Relaxed structures: Pnma GdScO3(001) on Immm CsS(011)

2 cells of GdScO3(001) on 3 of CsS(011), with [110] along [31-1]; the film is strained by +0.3% and −2.7% in the plane and +1.0% along its normal. The learned potential PET-MAD placed the film on the substrate, for up to three pairs of terminations. DFT then relaxed up to 6 Å on each side of the interface, with the rest of the substrate held and the rest of the film rigid, and the same atoms of each slab alone.

The interface (24 Cs, 28 Gd, 84 O, 24 S and 28 Sc atoms), relaxed in r2SCAN+rVV10:
188
Lattice="-7.6976 -5.7597 0 7.6976 -5.7597 0 0 0 53.76" pbc="T T F"
Cs -0.004 -8.969 7.176
Cs -2.57 -3.21 7.176
Cs 2.562 -3.21 7.176
S -5.139 -5.458 7.678
S -0.007 -5.458 7.678
S 5.125 -5.458 7.678
S -5.139 -4.126 9.325
S -0.007 -4.126 9.325
S 5.125 -4.126 9.325
Cs -2.573 -6.41 9.827
Cs 2.559 -6.41 9.827
Cs -0.007 -0.65 9.827
Cs -5.132 -4.29 12.822
Cs 0 -4.29 12.822
Cs 5.132 -4.29 12.822
S -2.566 -6.574 13.342
S 2.566 -6.574 13.342
S 0 -0.815 13.342
S 0 -10.994 14.966
S -2.566 -5.234 14.966
S 2.566 -5.234 14.966
Cs -5.132 -7.518 15.486
Cs 0 -7.518 15.486
Cs 5.132 -7.518 15.486
Cs 0 -11.144 18.477
Cs -2.566 -5.384 18.477
Cs 2.566 -5.384 18.477
S -5.132 -7.668 18.997
S 0 -7.668 18.997
S 5.132 -7.668 18.997
S -5.132 -6.328 20.621
S 0 -6.328 20.621
S 5.132 -6.328 20.621
Cs -2.566 -8.613 21.14
Cs 2.566 -8.613 21.14
Cs 0 -2.853 21.14
Cs -5.25 -6.438 24.038
S 2.497 -8.779 24.26
Cs 4.951 -6.486 24.261
Cs 0.123 -6.419 24.259
S -0.066 -2.689 24.774
S -2.615 -8.206 24.986
Cs -0.068 -10.151 25.913
Cs -2.651 -4.452 25.874
S 2.53 -7.947 26.215
Cs 2.543 -4.407 26.353
S -0.536 -1.879 26.691
S -1.947 -7.519 26.888
O 0.71 -4.622 28.531
O 4.492 -4.622 28.511
O 0.349 -10.085 28.64
O 2.599 -6.856 28.643
O -2.854 -4.316 28.63
O -5.097 -5.925 28.782
Gd 2.595 -9.231 29.009
Gd -1.546 -9.122 29.324
Sc -3.211 -6.172 29.339
Gd -0.958 -3.362 29.297
Sc 0.728 -6.465 29.386
Sc 4.471 -6.467 29.367
Sc -6.973 -6.169 29.372
O -1.248 -1.079 29.74
O -1.241 -6.833 29.788
Gd 2.605 -4.032 29.767
O -3.609 -8.23 30.444
O 1.128 -2.455 30.434
O 1.194 -8.202 30.536
O 4.023 -8.202 30.531
O 1.176 -5.438 31.093
O 4.047 -5.448 31.083
O -3.463 -5.567 31.233
O -6.737 -5.562 31.255
O -1.269 -9.749 31.438
O -1.212 -3.988 31.419
Gd -5.093 -6.905 32.007
Sc 0.688 -9.435 32.103
Gd 2.606 -6.976 32.055
Gd -1.287 -6.221 32.147
Gd 6.456 -6.224 32.142
Sc -3.176 -3.687 32.091
Sc 4.563 -3.651 32.197
Sc 0.644 -3.636 32.192
O 2.611 -9.182 32.816
O 2.606 -3.386 32.751
O -2.663 -7.716 33.224
O 0.185 -7.659 33.176
O 5.016 -7.697 33.194
O 0.16 -1.921 33.202
O -2.635 -4.836 33.803
O 5.062 -4.836 33.803
O 0.221 -10.505 33.863
O 0.221 -4.745 33.863
O -5.094 -6.23 34.177
O 2.604 -6.23 34.177
Gd -1.246 -9.095 34.799
Gd -1.246 -3.335 34.799
Sc -3.18 -6.566 34.879
Sc 0.669 -6.57 34.879
Sc 4.517 -6.566 34.879
Sc 0.669 -0.81 34.879
Gd -5.115 -4.042 34.956
Gd 2.582 -4.042 34.956
O -1.27 -6.902 35.579
O -1.27 -1.142 35.579
O 1.115 -8.393 35.898
O 1.115 -2.633 35.898
O -3.73 -8.295 35.957
O 3.968 -8.295 35.957
O -6.585 -5.515 36.615
O 1.113 -5.515 36.615
O -3.729 -5.417 36.554
O 3.969 -5.417 36.554
O -1.269 -9.781 36.932
O -1.269 -4.021 36.932
Sc 0.668 -9.451 37.632
Gd -5.113 -6.922 37.554
Gd 2.584 -6.922 37.554
Sc -3.182 -3.688 37.631
Sc 0.668 -3.691 37.632
Sc 4.516 -3.688 37.631
Gd -1.246 -6.216 37.709
Gd 6.452 -6.216 37.709
O 2.603 -9.11 38.333
O 2.603 -3.351 38.333
O -2.636 -7.717 38.707
O 5.061 -7.717 38.707
O 0.217 -7.627 38.651
O 0.217 -1.868 38.651
O -2.635 -4.836 39.309
O 5.062 -4.836 39.309
O 0.221 -10.505 39.369
O 0.221 -4.745 39.369
O -5.094 -6.23 39.683
O 2.604 -6.23 39.683
Gd -1.246 -9.095 40.305
Gd -1.246 -3.335 40.305
Sc -3.18 -6.566 40.385
Sc 0.669 -6.57 40.386
Sc 4.517 -6.566 40.385
Sc 0.669 -0.81 40.386
Gd -5.115 -4.042 40.462
Gd 2.582 -4.042 40.462
O -1.27 -6.902 41.085
O -1.27 -1.142 41.085
O 1.115 -8.393 41.404
O 1.115 -2.633 41.404
O -3.73 -8.295 41.463
O 3.968 -8.295 41.463
O -3.728 -5.439 42.047
O 3.97 -5.439 42.047
O -6.502 -5.495 42.078
O 1.195 -5.495 42.078
O -1.277 -9.802 42.39
O -1.277 -4.042 42.39
Gd -5.084 -6.967 42.999
Gd 2.614 -6.967 42.999
Sc 0.64 -9.509 43.114
Sc -3.181 -3.733 43.118
Sc 0.64 -3.75 43.114
Sc 4.517 -3.733 43.118
Gd -1.273 -6.21 43.245
Gd 6.425 -6.211 43.245
O 2.571 -9.119 43.801
O 2.571 -3.359 43.801
O -2.825 -7.628 44.049
O 4.873 -7.628 44.049
O 0.211 -7.69 44.074
O 0.211 -1.93 44.074
O 0.139 -10.691 44.749
O 0.139 -4.931 44.749
O -2.688 -4.901 44.754
O 5.01 -4.901 44.754
O -5.117 -6.185 45.669
O 2.581 -6.185 45.669
Sc -3.15 -6.809 45.848
Sc 0.616 -6.814 45.83
Sc 4.547 -6.809 45.848
Sc 0.616 -1.055 45.83
Gd -1.252 -9.236 45.88
Gd -5.106 -3.942 45.875
Gd 2.592 -3.942 45.875
Gd -1.252 -3.477 45.88
O -1.266 -6.874 46.426
O -1.266 -1.114 46.426
O -3.349 -8.687 46.626
O 0.832 -8.695 46.624
O -3.349 -2.928 46.626
O 0.832 -2.936 46.624

The strained slab of Pnma GdScO3(001) alone (28 Gd, 84 O and 28 Sc atoms), relaxed in r2SCAN+rVV10:
140
Lattice="-7.6976 -5.7597 0 7.6976 -5.7597 0 0 0 32" pbc="T T F"
O 0.662 -4.559 6.932
O 4.54 -4.56 6.931
O 2.601 -6.99 6.959
O 0.421 -10.043 7.068
O -2.916 -4.286 7.062
O -5.099 -6.038 7.307
Gd 2.601 -9.22 7.489
Sc 0.759 -6.42 7.729
Sc 4.444 -6.421 7.72
Gd -1.47 -9.143 7.756
Sc -6.988 -6.123 7.812
Sc -3.208 -6.127 7.801
Gd -1.026 -3.386 7.756
O -1.235 -6.858 7.969
Gd 2.601 -3.93 7.969
O -1.262 -1.099 7.974
O -3.604 -8.2 8.862
O 1.116 -2.434 8.86
O 1.176 -8.151 8.979
O 4.04 -8.155 8.977
O 1.2 -5.396 9.445
O 4.019 -5.409 9.444
O -6.766 -5.541 9.693
O -3.439 -5.545 9.679
O -1.273 -9.743 9.845
O -1.212 -3.989 9.844
Gd -5.101 -6.894 10.402
Gd 2.601 -6.925 10.444
Sc 0.688 -9.405 10.531
Sc -3.181 -3.653 10.525
Gd -1.29 -6.2 10.607
Gd 6.454 -6.202 10.597
Sc 0.68 -3.633 10.575
Sc 4.527 -3.644 10.573
O 2.608 -9.157 11.23
O 2.607 -3.348 11.205
O -2.656 -7.71 11.629
O 0.167 -7.65 11.597
O 5.032 -7.691 11.618
O 0.154 -1.915 11.608
O -2.637 -4.835 12.214
O 5.061 -4.835 12.214
O 0.219 -10.504 12.274
O 0.219 -4.744 12.274
O -5.095 -6.229 12.588
O 2.602 -6.229 12.588
Gd -1.247 -9.093 13.21
Gd -1.248 -3.333 13.21
Sc -3.182 -6.565 13.29
Sc 0.667 -6.568 13.29
Sc 4.516 -6.565 13.29
Sc 0.667 -0.808 13.29
Gd -5.117 -4.04 13.367
Gd 2.581 -4.04 13.367
O -1.272 -6.9 13.99
O -1.272 -1.141 13.99
O 1.114 -8.391 14.309
O 1.113 -2.632 14.309
O -3.732 -8.293 14.368
O 3.966 -8.294 14.368
O -6.586 -5.514 15.026
O 1.111 -5.514 15.026
O -3.73 -5.415 14.965
O 3.967 -5.415 14.965
O -1.271 -9.78 15.343
O -1.271 -4.02 15.343
Sc 0.667 -9.45 16.043
Gd -5.115 -6.921 15.965
Gd 2.583 -6.921 15.965
Sc -3.183 -3.686 16.042
Sc 0.667 -3.69 16.043
Sc 4.514 -3.686 16.042
Gd -1.247 -6.214 16.12
Gd 6.45 -6.214 16.12
O 2.602 -9.109 16.744
O 2.602 -3.349 16.744
O -2.638 -7.715 17.118
O 5.06 -7.715 17.118
O 0.216 -7.626 17.062
O 0.216 -1.866 17.062
O -2.637 -4.835 17.72
O 5.061 -4.835 17.72
O 0.219 -10.504 17.78
O 0.219 -4.744 17.78
O -5.095 -6.229 18.094
O 2.602 -6.229 18.094
Gd -1.247 -9.093 18.716
Gd -1.248 -3.333 18.716
Sc -3.182 -6.565 18.796
Sc 0.667 -6.568 18.797
Sc 4.516 -6.565 18.796
Sc 0.667 -0.808 18.797
Gd -5.117 -4.04 18.873
Gd 2.581 -4.04 18.873
O -1.272 -6.9 19.496
O -1.272 -1.141 19.496
O 1.114 -8.391 19.815
O 1.113 -2.632 19.815
O -3.732 -8.293 19.874
O 3.966 -8.294 19.874
O -6.504 -5.494 20.489
O 1.194 -5.494 20.489
O -3.729 -5.437 20.458
O 3.968 -5.437 20.458
O -1.279 -9.801 20.801
O -1.279 -4.041 20.801
Gd -5.086 -6.965 21.41
Gd 2.612 -6.965 21.41
Sc 0.638 -9.508 21.525
Sc -3.183 -3.732 21.529
Sc 0.638 -3.748 21.525
Sc 4.515 -3.732 21.529
Gd -1.275 -6.209 21.656
Gd 6.423 -6.209 21.656
O 2.569 -9.117 22.212
O 2.569 -3.357 22.212
O 0.209 -7.689 22.485
O -2.826 -7.627 22.46
O 4.871 -7.627 22.46
O 0.209 -1.929 22.485
O 0.138 -10.69 23.16
O -2.69 -4.899 23.165
O 0.138 -4.93 23.16
O 5.008 -4.899 23.165
O -5.119 -6.184 24.08
O 2.579 -6.184 24.08
Sc 0.614 -6.813 24.241
Sc 0.614 -1.053 24.241
Gd -1.254 -9.235 24.291
Sc -3.152 -6.807 24.259
Sc 4.545 -6.807 24.259
Gd -5.107 -3.941 24.286
Gd 2.59 -3.941 24.286
Gd -1.254 -3.475 24.291
O -1.267 -6.872 24.837
O -1.268 -1.113 24.837
O -3.351 -8.686 25.037
O 0.83 -8.694 25.035
O -3.351 -2.926 25.037
O 0.83 -2.934 25.035
